Relaxed structures from a DFT study of Ru on Ir's site at the 1/2⟨110⟩ edge dislocation in Ir (Fm-3m)

They can include metastable forms and reference structures, such as a clean host or a free molecule. Learned potentials proposed many of the starting structures, and made any amorphous part.

The defect in the dipole's cell (Ir743Ru), relaxed in PBEsol with the first 506 atoms held:
744
Lattice="42.242 0 0 0.0701 26.5451 2.3458 0 0 9.383" pbc="T T T"
Ir 19.674 1.133 0.743
Ir 2.668 1.22 0.73
Ir 16.853 1.278 0.72
Ir 5.489 1.352 0.706
Ir 8.315 1.439 0.677
Ir 11.181 1.449 0.669
Ir 14.026 1.4 0.69
Ir 28.224 7.383 0.734
Ir 30.926 7.353 0.733
Ir 33.63 7.372 0.733
Ir 36.332 7.435 0.734
Ir 25.526 7.457 0.736
Ir 39.026 7.532 0.736
Ir 22.84 7.565 0.741
Ir 41.702 7.654 0.747
Ir 22.484 0.992 0.763
Ir 39.303 0.955 0.769
Ir 42.103 1.085 0.75
Ir 20.177 7.7 0.76
Ir 2.107 7.796 0.775
Ir 17.555 7.863 0.803
Ir 4.707 7.96 0.83
Ir 7.276 8.044 0.896
Ir 9.841 8.022 0.949
Ir 12.414 8.031 0.931
Ir 14.977 8.009 0.867
Ir 6.8 3.602 1.431
Ir 9.733 3.622 1.377
Ir 12.665 3.618 1.392
Ir 26.747 3.003 1.547
Ir 23.969 3.109 1.533
Ir 37.836 3.08 1.538
Ir 21.181 3.238 1.515
Ir 40.616 3.198 1.523
Ir 1.162 3.329 1.503
Ir 18.383 3.382 1.49
Ir 3.962 3.468 1.474
Ir 15.565 3.534 1.456
Ir 24.257 9.728 1.515
Ir 37.622 9.698 1.511
Ir 40.283 9.813 1.522
Ir 0.686 9.95 1.541
Ir 21.604 9.854 1.529
Ir 29.52 2.937 1.554
Ir 32.292 2.931 1.555
Ir 35.063 2.984 1.55
Ir 18.97 10.005 1.554
Ir 3.313 10.1 1.57
Ir 5.931 10.223 1.606
Ir 13.737 10.248 1.623
Ir 16.351 10.158 1.589
Ir 8.541 10.271 1.633
Ir 11.137 10.272 1.638
Ir 0.492 16.664 1.564
Ir 19.172 16.71 1.567
Ir 3.149 16.787 1.577
Ir 16.514 16.827 1.579
Ir 5.818 16.881 1.584
Ir 8.494 16.936 1.588
Ir 11.169 16.945 1.59
Ir 13.844 16.908 1.586
Ir 8.284 5.759 2.011
Ir 11.192 5.761 1.983
Ir 14.15 5.728 2.069
Ir 17.116 5.632 2.23
Ir 5.264 5.703 2.182
Ir 30.916 5.138 2.314
Ir 25.435 5.249 2.306
Ir 28.178 5.171 2.312
Ir 33.652 5.159 2.313
Ir 36.393 5.227 2.308
Ir 39.138 5.327 2.3
Ir 22.684 5.359 2.296
Ir 41.892 5.447 2.288
Ir 19.923 5.49 2.277
Ir 2.424 5.579 2.26
Ir 41.544 12.115 2.315
Ir 20.355 12.164 2.323
Ir 1.937 12.261 2.339
Ir 21.048 25.434 2.341
Ir 40.864 25.39 2.347
Ir 1.424 25.523 2.329
Ir 4.221 25.648 2.309
Ir 18.241 25.573 2.321
Ir 7.017 25.749 2.291
Ir 15.44 25.696 2.301
Ir 9.823 25.798 2.282
Ir 12.638 25.779 2.285
Ir 17.726 12.317 2.352
Ir 4.569 12.395 2.368
Ir 15.094 12.433 2.383
Ir 7.204 12.476 2.398
Ir 9.835 12.503 2.415
Ir 12.462 12.49 2.409
Ir 1.739 18.95 2.353
Ir 17.926 18.993 2.353
Ir 4.428 19.056 2.357
Ir 7.128 19.131 2.358
Ir 15.235 19.091 2.356
Ir 9.832 19.166 2.358
Ir 12.534 19.152 2.358
Ir 6.901 1.404 3.036
Ir 12.611 1.437 3.022
Ir 9.741 1.451 3.015
Ir 23.885 0.924 3.119
Ir 37.904 0.892 3.124
Ir 40.702 1.019 3.105
Ir 21.08 1.062 3.099
Ir 1.263 1.153 3.086
Ir 18.266 1.205 3.077
Ir 4.078 1.289 3.065
Ir 15.44 1.345 3.052
Ir 26.874 7.415 3.08
Ir 29.575 7.362 3.079
Ir 32.278 7.357 3.079
Ir 34.981 7.399 3.079
Ir 24.181 7.507 3.083
Ir 37.68 7.48 3.08
Ir 21.505 7.63 3.094
Ir 40.367 7.59 3.086
Ir 0.788 7.722 3.104
Ir 18.86 7.777 3.123
Ir 3.413 7.877 3.145
Ir 0.554 14.429 3.126
Ir 19.109 14.479 3.132
Ir 3.196 14.561 3.144
Ir 16.465 14.604 3.149
Ir 0.226 21.094 3.146
Ir 19.435 21.139 3.143
Ir 2.979 21.211 3.135
Ir 5.723 21.307 3.128
Ir 13.938 21.339 3.125
Ir 16.682 21.254 3.132
Ir 8.463 21.368 3.123
Ir 11.2 21.38 3.123
Ir 16.264 7.949 3.179
Ir 5.994 8.019 3.209
Ir 13.695 8.034 3.247
Ir 5.849 14.661 3.157
Ir 8.505 14.715 3.168
Ir 11.159 14.723 3.171
Ir 13.813 14.687 3.163
Ir 8.557 8.041 3.273
Ir 11.129 8.018 3.297
Ir 8.262 3.624 3.741
Ir 11.193 3.619 3.722
Ir 19.783 3.308 3.849
Ir 2.56 3.398 3.836
Ir 5.374 3.54 3.803
Ir 16.979 3.456 3.82
Ir 14.134 3.597 3.773
Ir 30.906 2.926 3.9
Ir 28.134 2.964 3.897
Ir 33.677 2.951 3.899
Ir 36.449 3.028 3.89
Ir 25.36 3.052 3.886
Ir 39.225 3.137 3.877
Ir 22.576 3.172 3.871
Ir 42.009 3.262 3.859
Ir 22.928 9.787 3.867
Ir 38.954 9.752 3.861
Ir 20.285 9.927 3.886
Ir 41.608 9.879 3.876
Ir 2.001 10.024 3.9
Ir 17.659 10.085 3.916
Ir 4.623 10.17 3.934
Ir 1.818 16.728 3.917
Ir 4.482 16.838 3.927
Ir 17.845 16.773 3.92
Ir 7.156 16.914 3.933
Ir 9.832 16.946 3.935
Ir 12.507 16.933 3.934
Ir 15.18 16.873 3.929
Ir 40.962 23.214 3.93
Ir 1.507 23.342 3.911
Ir 20.944 23.258 3.926
Ir 18.154 23.39 3.906
Ir 4.286 23.459 3.897
Ir 7.058 23.548 3.886
Ir 15.374 23.501 3.892
Ir 9.83 23.593 3.882
Ir 12.601 23.575 3.884
Ir 15.043 10.213 3.953
Ir 7.238 10.257 3.968
Ir 9.84 10.274 3.984
Ir 12.435 10.265 3.979
Ir 9.744 5.763 4.33
Ir 6.777 5.737 4.43
Ir 12.648 5.752 4.35
Ir 15.676 5.691 4.517
Ir 24.061 5.301 4.647
Ir 37.765 5.274 4.65
Ir 21.305 5.423 4.634
Ir 40.514 5.385 4.641
Ir 1.031 5.513 4.623
Ir 3.833 5.646 4.58
Ir 18.526 5.561 4.604
Ir 5.619 25.703 4.646
Ir 14.04 25.745 4.637
Ir 8.418 25.781 4.63
Ir 11.232 25.798 4.628
Ir 29.547 5.148 4.66
Ir 32.284 5.142 4.66
Ir 26.807 5.205 4.655
Ir 35.022 5.188 4.657
Ir 40.225 12.045 4.651
Ir 21.671 12.089 4.657
Ir 0.62 12.187 4.672
Ir 19.04 12.241 4.683
Ir 3.253 12.332 4.699
Ir 5.886 12.443 4.729
Ir 16.41 12.382 4.713
Ir 13.778 12.468 4.744
Ir 0.401 18.888 4.692
Ir 19.265 18.933 4.693
Ir 3.081 19.006 4.701
Ir 16.582 19.046 4.701
Ir 5.777 19.098 4.703
Ir 13.885 19.127 4.703
Ir 8.48 19.154 4.704
Ir 11.183 19.165 4.704
Ir 39.46 25.323 4.703
Ir 22.454 25.363 4.698
Ir 19.644 25.504 4.677
Ir 42.266 25.457 4.684
Ir 2.823 25.587 4.665
Ir 16.84 25.638 4.656
Ir 8.52 12.495 4.755
Ir 11.148 12.501 4.761
Ir 19.675 1.132 5.434
Ir 42.103 1.085 5.442
Ir 2.668 1.22 5.422
Ir 16.853 1.279 5.411
Ir 5.489 1.353 5.398
Ir 8.315 1.439 5.369
Ir 11.181 1.449 5.36
Ir 14.027 1.4 5.381
Ir 28.224 7.383 5.425
Ir 30.926 7.353 5.424
Ir 33.63 7.372 5.425
Ir 36.332 7.435 5.425
Ir 25.526 7.457 5.427
Ir 39.026 7.532 5.428
Ir 22.84 7.565 5.433
Ir 41.702 7.653 5.439
Ir 22.484 0.992 5.455
Ir 39.303 0.955 5.46
Ir 20.177 7.7 5.451
Ir 2.107 7.796 5.467
Ir 17.555 7.863 5.494
Ir 4.706 7.96 5.521
Ir 20.427 14.406 5.467
Ir 41.478 14.357 5.46
Ir 1.874 14.498 5.481
Ir 17.789 14.546 5.487
Ir 4.521 14.617 5.497
Ir 7.177 14.694 5.509
Ir 9.832 14.725 5.517
Ir 12.485 14.711 5.514
Ir 15.139 14.652 5.502
Ir 1.604 21.155 5.486
Ir 18.057 21.2 5.483
Ir 4.352 21.263 5.477
Ir 7.094 21.343 5.471
Ir 15.309 21.3 5.474
Ir 9.832 21.38 5.468
Ir 12.568 21.366 5.469
Ir 7.276 8.044 5.588
Ir 9.841 8.022 5.641
Ir 12.414 8.031 5.622
Ir 14.977 8.009 5.559
Ir 15.564 3.534 6.148
Ir 6.8 3.602 6.122
Ir 9.733 3.622 6.068
Ir 12.665 3.618 6.084
Ir 29.52 2.937 6.245
Ir 32.292 2.931 6.246
Ir 26.747 3.003 6.238
Ir 35.063 2.984 6.241
Ir 23.969 3.109 6.225
Ir 37.836 3.08 6.229
Ir 21.181 3.238 6.207
Ir 40.616 3.198 6.214
Ir 1.162 3.329 6.194
Ir 18.384 3.381 6.181
Ir 3.962 3.468 6.166
Ir 24.257 9.728 6.206
Ir 37.622 9.698 6.203
Ir 40.283 9.813 6.213
Ir 0.686 9.95 6.232
Ir 21.604 9.854 6.221
Ir 18.97 10.005 6.245
Ir 2.897 23.403 6.249
Ir 16.763 23.449 6.244
Ir 5.673 23.508 6.236
Ir 13.988 23.544 6.232
Ir 8.444 23.577 6.229
Ir 11.215 23.592 6.228
Ir 3.313 10.1 6.262
Ir 5.931 10.223 6.298
Ir 13.737 10.248 6.314
Ir 16.351 10.158 6.28
Ir 8.541 10.271 6.324
Ir 11.137 10.272 6.33
Ir 0.492 16.664 6.256
Ir 19.172 16.71 6.259
Ir 3.149 16.787 6.269
Ir 16.514 16.827 6.271
Ir 5.818 16.881 6.276
Ir 8.494 16.936 6.28
Ir 11.169 16.945 6.281
Ir 13.844 16.908 6.277
Ir 0.115 23.28 6.266
Ir 19.548 23.326 6.261
Ir 8.284 5.759 6.702
Ir 11.192 5.761 6.675
Ir 14.15 5.728 6.76
Ir 17.116 5.632 6.922
Ir 5.264 5.703 6.873
Ir 30.916 5.138 7.006
Ir 25.435 5.249 6.998
Ir 28.178 5.17 7.004
Ir 33.652 5.159 7.005
Ir 36.393 5.227 7
Ir 39.138 5.327 6.992
Ir 22.684 5.359 6.987
Ir 41.892 5.447 6.98
Ir 19.923 5.49 6.968
Ir 2.424 5.579 6.952
Ir 41.544 12.115 7.006
Ir 20.355 12.164 7.015
Ir 1.936 12.261 7.031
Ir 17.726 12.317 7.043
Ir 1.739 18.95 7.044
Ir 17.926 18.993 7.044
Ir 4.428 19.056 7.048
Ir 7.128 19.131 7.049
Ir 15.235 19.091 7.048
Ir 9.832 19.166 7.05
Ir 12.534 19.152 7.049
Ir 21.048 25.434 7.033
Ir 40.864 25.39 7.039
Ir 1.424 25.523 7.02
Ir 4.221 25.648 7.001
Ir 18.241 25.573 7.013
Ir 7.017 25.749 6.983
Ir 15.441 25.696 6.992
Ir 9.823 25.798 6.973
Ir 12.638 25.779 6.977
Ir 4.569 12.395 7.059
Ir 15.094 12.433 7.075
Ir 7.204 12.476 7.089
Ir 9.835 12.503 7.106
Ir 12.462 12.49 7.101
Ir 15.44 1.345 7.743
Ir 6.901 1.405 7.728
Ir 12.611 1.437 7.714
Ir 9.741 1.451 7.706
Ir 23.885 0.924 7.811
Ir 37.904 0.892 7.816
Ir 40.702 1.019 7.797
Ir 21.08 1.062 7.791
Ir 1.264 1.153 7.778
Ir 18.266 1.205 7.769
Ir 4.078 1.289 7.756
Ir 26.874 7.415 7.772
Ir 29.575 7.362 7.77
Ir 32.278 7.357 7.77
Ir 34.981 7.399 7.771
Ir 24.181 7.507 7.775
Ir 37.68 7.48 7.772
Ir 21.505 7.63 7.786
Ir 40.367 7.59 7.777
Ir 0.788 7.722 7.796
Ir 18.86 7.777 7.815
Ir 3.413 7.877 7.837
Ir 0.554 14.429 7.817
Ir 19.109 14.479 7.824
Ir 3.196 14.561 7.835
Ir 16.465 14.604 7.841
Ir 5.849 14.661 7.849
Ir 0.226 21.094 7.838
Ir 19.435 21.139 7.835
Ir 2.979 21.211 7.827
Ir 5.723 21.307 7.819
Ir 13.938 21.339 7.817
Ir 16.682 21.254 7.824
Ir 8.463 21.368 7.815
Ir 11.2 21.38 7.814
Ir 16.264 7.949 7.87
Ir 5.994 8.019 7.9
Ir 13.695 8.034 7.938
Ir 8.505 14.715 7.86
Ir 11.159 14.723 7.863
Ir 13.813 14.687 7.855
Ir 8.558 8.041 7.964
Ir 11.129 8.018 7.988
Ir 8.262 3.625 8.433
Ir 11.194 3.619 8.413
Ir 19.783 3.308 8.541
Ir 2.56 3.398 8.527
Ir 5.374 3.54 8.494
Ir 16.979 3.456 8.511
Ir 14.134 3.597 8.465
Ir 30.906 2.926 8.592
Ir 28.134 2.964 8.589
Ir 33.677 2.951 8.591
Ir 36.449 3.028 8.582
Ir 25.359 3.052 8.578
Ir 39.225 3.137 8.568
Ir 22.576 3.172 8.562
Ir 42.009 3.262 8.551
Ir 22.928 9.787 8.558
Ir 38.954 9.752 8.553
Ir 20.285 9.927 8.577
Ir 41.608 9.879 8.567
Ir 2.001 10.024 8.591
Ir 17.659 10.085 8.608
Ir 4.623 10.17 8.625
Ir 15.043 10.213 8.644
Ir 1.818 16.728 8.609
Ir 4.482 16.838 8.619
Ir 17.845 16.773 8.612
Ir 7.156 16.914 8.624
Ir 9.832 16.946 8.627
Ir 12.507 16.933 8.625
Ir 15.18 16.873 8.62
Ir 40.962 23.214 8.622
Ir 1.507 23.342 8.603
Ir 20.944 23.258 8.617
Ir 18.154 23.39 8.598
Ir 4.286 23.459 8.588
Ir 7.058 23.548 8.577
Ir 15.374 23.501 8.583
Ir 9.83 23.593 8.574
Ir 12.601 23.575 8.575
Ir 7.238 10.257 8.659
Ir 9.84 10.274 8.675
Ir 12.435 10.265 8.671
Ir 9.744 5.764 9.022
Ir 12.648 5.752 9.041
Ir 6.776 5.737 9.122
Ir 15.676 5.691 9.209
Ir 26.807 5.205 9.347
Ir 35.022 5.188 9.348
Ir 24.061 5.301 9.339
Ir 37.765 5.274 9.342
Ir 21.305 5.423 9.326
Ir 40.515 5.385 9.332
Ir 1.031 5.513 9.315
Ir 3.833 5.646 9.271
Ir 18.526 5.561 9.295
Ir 40.225 12.045 9.342
Ir 21.671 12.089 9.349
Ir 16.84 25.638 9.348
Ir 5.619 25.703 9.337
Ir 14.04 25.745 9.329
Ir 8.418 25.781 9.322
Ir 11.232 25.798 9.319
Ir 29.547 5.148 9.351
Ir 32.284 5.142 9.352
Ir 0.62 12.187 9.363
Ir 19.04 12.241 9.374
Ir 3.253 12.332 9.39
Ir 5.886 12.443 9.421
Ir 16.41 12.382 9.404
Ir 8.52 12.495 9.446
Ir 13.777 12.468 9.436
Ir 0.401 18.888 9.384
Ir 19.265 18.933 9.385
Ir 3.081 19.006 9.393
Ir 16.582 19.046 9.392
Ir 5.777 19.098 9.395
Ir 13.885 19.127 9.395
Ir 8.48 19.154 9.395
Ir 11.183 19.165 9.395
Ir 39.46 25.323 9.395
Ir 22.454 25.363 9.389
Ir 19.644 25.504 9.369
Ir 42.266 25.457 9.375
Ir 2.823 25.587 9.356
Ir 11.148 12.501 9.452
Ir 20.427 14.406 10.159
Ir 41.478 14.357 10.152
Ir 1.874 14.498 10.172
Ir 17.789 14.546 10.179
Ir 4.521 14.617 10.188
Ir 7.177 14.694 10.201
Ir 9.832 14.725 10.209
Ir 12.485 14.711 10.206
Ir 15.139 14.652 10.194
Ir 1.604 21.155 10.178
Ir 18.057 21.2 10.175
Ir 4.352 21.263 10.168
Ir 7.094 21.343 10.162
Ir 15.309 21.3 10.166
Ir 9.832 21.38 10.16
Ir 12.568 21.366 10.161
Ir 2.897 23.403 10.941
Ir 16.763 23.449 10.936
Ir 5.673 23.508 10.928
Ir 13.988 23.544 10.924
Ir 8.444 23.577 10.92
Ir 11.215 23.592 10.92
Ir 0.115 23.28 10.957
Ir 19.548 23.326 10.952
Ir 30.897 0.719 0.81
Ir 33.708 0.748 0.806
Ir 28.086 0.761 0.803
Ir 36.506 0.833 0.788
Ir 25.286 0.86 0.784
Ir 26.925 9.634 1.507
Ir 29.598 9.582 1.502
Ir 32.273 9.576 1.502
Ir 34.949 9.616 1.505
Ir 27.054 16.293 1.478
Ir 29.663 16.267 1.457
Ir 32.247 16.261 1.455
Ir 34.855 16.274 1.473
Ir 24.437 16.409 1.514
Ir 37.472 16.372 1.509
Ir 40.095 16.521 1.542
Ir 21.814 16.567 1.547
Ru 30.959 18.51 2.133
Ir 25.826 18.548 2.248
Ir 28.4 18.482 2.177
Ir 33.519 18.477 2.169
Ir 36.093 18.518 2.24
Ir 28.29 11.824 2.272
Ir 30.942 11.798 2.265
Ir 33.596 11.812 2.271
Ir 25.636 11.898 2.285
Ir 36.253 11.873 2.282
Ir 22.99 12.017 2.301
Ir 38.903 11.98 2.296
Ir 23.237 18.714 2.306
Ir 38.678 18.671 2.3
Ir 41.311 18.822 2.337
Ir 20.599 18.867 2.339
Ir 29.522 25.076 2.419
Ir 32.397 25.071 2.422
Ir 35.228 25.13 2.396
Ir 26.691 25.153 2.391
Ir 23.864 25.29 2.364
Ir 38.051 25.254 2.368
Ir 29.636 14.03 3.025
Ir 32.261 14.024 3.023
Ir 27.005 14.075 3.048
Ir 34.893 14.055 3.043
Ir 26.686 0.805 3.14
Ir 35.108 0.784 3.143
Ir 37.528 14.145 3.074
Ir 24.372 14.18 3.08
Ir 21.743 14.33 3.109
Ir 40.161 14.284 3.102
Ir 29.49 0.732 3.154
Ir 32.304 0.724 3.155
Ir 36.876 20.834 3.235
Ir 25.02 20.866 3.224
Ir 22.201 21.005 3.165
Ir 39.701 20.964 3.17
Ir 28.012 20.778 3.394
Ir 33.871 20.763 3.409
Ir 30.95 20.743 3.464
Ir 28.261 9.602 3.85
Ir 30.935 9.574 3.847
Ir 33.611 9.59 3.849
Ir 25.746 16.342 3.841
Ir 28.358 16.267 3.808
Ir 30.955 16.267 3.787
Ir 33.551 16.256 3.805
Ir 36.163 16.313 3.836
Ir 25.59 9.676 3.856
Ir 36.286 9.652 3.853
Ir 38.782 16.445 3.872
Ir 23.127 16.488 3.878
Ir 20.496 16.641 3.904
Ir 41.412 16.594 3.9
Ir 35.334 22.934 3.996
Ir 26.573 22.96 3.989
Ir 23.744 23.113 3.953
Ir 38.164 23.075 3.958
Ir 29.485 22.897 4.052
Ir 32.414 22.894 4.057
Ir 29.676 18.5 4.487
Ir 32.244 18.5 4.481
Ir 29.616 11.805 4.613
Ir 32.269 11.799 4.612
Ir 34.924 11.836 4.621
Ir 26.962 11.855 4.624
Ir 37.579 11.921 4.634
Ir 24.311 11.953 4.638
Ir 27.111 18.498 4.56
Ir 34.81 18.48 4.551
Ir 24.536 18.626 4.625
Ir 37.383 18.587 4.618
Ir 39.99 18.75 4.668
Ir 21.922 18.795 4.672
Ir 25.278 25.217 4.721
Ir 36.64 25.187 4.726
Ir 28.104 25.104 4.753
Ir 30.957 25.067 4.769
Ir 33.817 25.089 4.757
Ir 28.321 14.044 5.379
Ir 30.949 14.016 5.369
Ir 33.576 14.032 5.376
Ir 25.688 14.118 5.409
Ir 36.211 14.092 5.404
Ir 38.845 14.211 5.434
Ir 23.057 14.252 5.441
Ir 30.897 0.72 5.503
Ir 33.708 0.747 5.497
Ir 28.086 0.761 5.494
Ir 36.506 0.834 5.48
Ir 25.286 0.861 5.476
Ir 23.602 20.934 5.532
Ir 38.296 20.897 5.539
Ir 41.089 21.03 5.501
Ir 20.814 21.075 5.497
Ir 26.493 20.814 5.649
Ir 35.388 20.792 5.669
Ir 29.496 20.76 5.792
Ir 32.4 20.754 5.797
Ir 32.251 16.25 6.143
Ir 29.658 16.255 6.144
Ir 26.924 9.633 6.198
Ir 29.598 9.582 6.193
Ir 32.273 9.576 6.193
Ir 34.949 9.616 6.196
Ir 27.052 16.293 6.169
Ir 34.856 16.274 6.164
Ir 24.436 16.409 6.206
Ir 37.472 16.372 6.2
Ir 40.096 16.521 6.233
Ir 21.813 16.567 6.238
Ir 25.152 23.036 6.315
Ir 36.756 23.003 6.32
Ir 39.565 23.145 6.288
Ir 22.343 23.187 6.283
Ir 28.016 22.911 6.371
Ir 30.951 22.898 6.407
Ir 33.884 22.898 6.378
Ir 30.959 18.502 6.827
Ir 25.824 18.547 6.939
Ir 28.389 18.485 6.872
Ir 33.531 18.477 6.865
Ir 36.095 18.517 6.931
Ir 28.289 11.823 6.963
Ir 30.942 11.794 6.957
Ir 33.597 11.811 6.962
Ir 25.635 11.898 6.976
Ir 36.253 11.873 6.973
Ir 22.99 12.018 6.993
Ir 38.904 11.98 6.988
Ir 23.235 18.715 6.998
Ir 38.68 18.672 6.992
Ir 41.313 18.822 7.028
Ir 20.597 18.867 7.031
Ir 29.524 25.077 7.111
Ir 32.394 25.07 7.112
Ir 35.229 25.13 7.088
Ir 26.691 25.154 7.083
Ir 23.865 25.289 7.055
Ir 38.051 25.254 7.06
Ir 29.635 14.026 7.717
Ir 32.262 14.02 7.715
Ir 27.004 14.074 7.739
Ir 34.894 14.054 7.734
Ir 29.489 0.733 7.846
Ir 32.305 0.726 7.847
Ir 26.686 0.805 7.831
Ir 35.108 0.784 7.835
Ir 37.528 14.145 7.765
Ir 24.372 14.179 7.771
Ir 21.742 14.33 7.8
Ir 40.161 14.284 7.794
Ir 36.879 20.833 7.926
Ir 25.015 20.865 7.913
Ir 22.201 21.006 7.857
Ir 39.701 20.964 7.862
Ir 28.028 20.78 8.099
Ir 30.948 20.754 8.147
Ir 33.861 20.765 8.109
Ir 28.261 9.602 8.542
Ir 30.935 9.574 8.538
Ir 33.611 9.59 8.54
Ir 25.59 9.677 8.548
Ir 36.285 9.653 8.545
Ir 30.955 16.248 8.488
Ir 25.745 16.341 8.533
Ir 28.357 16.264 8.502
Ir 33.552 16.252 8.499
Ir 36.163 16.313 8.528
Ir 38.782 16.446 8.563
Ir 23.127 16.488 8.569
Ir 20.495 16.641 8.595
Ir 41.413 16.594 8.591
Ir 23.744 23.113 8.644
Ir 38.164 23.075 8.649
Ir 29.494 22.901 8.747
Ir 32.408 22.896 8.75
Ir 35.334 22.934 8.689
Ir 26.572 22.959 8.681
Ir 27.111 18.499 9.249
Ir 29.675 18.488 9.196
Ir 32.244 18.487 9.191
Ir 34.809 18.481 9.241
Ir 29.616 11.805 9.305
Ir 32.269 11.799 9.304
Ir 34.925 11.836 9.313
Ir 26.962 11.855 9.315
Ir 37.58 11.921 9.326
Ir 24.311 11.953 9.33
Ir 24.536 18.626 9.316
Ir 37.382 18.586 9.309
Ir 21.922 18.795 9.363
Ir 39.99 18.75 9.359
Ir 28.105 25.103 9.444
Ir 33.815 25.088 9.448
Ir 25.278 25.217 9.413
Ir 36.64 25.187 9.418
Ir 30.958 25.071 9.463
Ir 28.319 14.04 10.071
Ir 30.949 14.022 10.059
Ir 33.579 14.027 10.068
Ir 25.688 14.119 10.101
Ir 36.211 14.092 10.096
Ir 38.845 14.212 10.126
Ir 23.057 14.253 10.132
Ir 23.603 20.935 10.225
Ir 38.296 20.896 10.231
Ir 41.089 21.03 10.192
Ir 20.814 21.075 10.189
Ir 26.482 20.814 10.333
Ir 35.392 20.793 10.357
Ir 29.519 20.749 10.491
Ir 32.382 20.743 10.494
Ir 25.151 23.037 11.007
Ir 36.757 23.003 11.012
Ir 39.565 23.145 10.98
Ir 22.343 23.187 10.975
Ir 28.018 22.905 11.059
Ir 30.954 22.902 11.103
Ir 33.879 22.894 11.069
